Relaxed structures from a DFT study of the gas-phase abstraction Ni(tmeda)Cl2 + H → Ni(tmeda)Cl + HCl; tmeda: tetramethylethylenediamine

They can include metastable forms and fragments. Learned potentials proposed many of the starting structures.

The products' complex (6 C, 2 Cl, 17 H, 2 N and 1 Ni atoms, doublet), relaxed in ωB97X-D3(BJ):
28
pbc="F F F"
Ni -1.322 -0.197 -0.422
C -0.435 2.589 -0.672
H -0.956 2.769 0.279
H 0.334 3.372 -0.819
H -1.174 2.65 -1.483
N 0.153 1.245 -0.668
C 0.793 0.974 -1.963
H 0.033 1.025 -2.755
H 1.213 -0.039 -1.978
H 1.596 1.709 -2.172
C 1.084 1.053 0.454
H 0.704 1.625 1.313
H 2.09 1.45 0.222
C 1.173 -0.425 0.814
H 1.843 -0.572 1.683
H 1.601 -0.986 -0.029
N -0.168 -0.981 1.077
C -0.671 -0.573 2.396
H -0.02 -0.951 3.208
H -0.729 0.521 2.465
H -1.685 -0.973 2.536
C -0.142 -2.45 0.989
H -1.154 -2.84 1.165
H 0.546 -2.886 1.739
H 0.17 -2.752 -0.02
Cl -2.927 -0.293 -1.89
Cl -0.466 -2.427 -2.884
H -1.483 -1.635 -2.583

The reactants' complex (6 C, 2 Cl, 17 H, 2 N and 1 Ni atoms, doublet), relaxed in ωB97X-D3(BJ):
28
pbc="F F F"
Ni -0.307 1.418 0.48
C 2.384 0.564 -0.439
H 2.488 0.076 0.536
H 3.049 0.08 -1.177
H 2.676 1.614 -0.309
N 0.985 0.502 -0.899
C 0.886 1.128 -2.229
H -0.162 1.145 -2.551
H 1.504 0.579 -2.963
H 1.238 2.165 -2.166
C 0.514 -0.898 -0.952
H 1.304 -1.558 -1.354
H -0.333 -0.941 -1.65
C 0.076 -1.371 0.425
H 0.909 -1.281 1.136
H -0.22 -2.437 0.387
N -1.03 -0.537 0.933
C -1.206 -0.757 2.378
H -2.007 -0.101 2.746
H -0.282 -0.499 2.907
H -1.481 -1.809 2.581
C -2.295 -0.858 0.252
H -3.084 -0.196 0.629
H -2.218 -0.675 -0.825
H -2.573 -1.912 0.436
Cl -1.956 2.15 -0.76
Cl 0.966 1.694 2.246
H 0.172 2.717 0.202
